Relaxed crystal structures

Sr5Au2O8 (I4/mmm), relaxed in r2SCAN+rVV10:
{"group": "I4/mmm", "cell": {"a": 8.281, "c": 6.488}, "sites": [["Sr", "2a", 0, 0, 0], ["Sr", "8h", 0.2771, 0.2771, 0], ["Au", "4d", 0, 0.5, 0.25], ["O", "16n", 0, 0.2559, 0.2381]]}
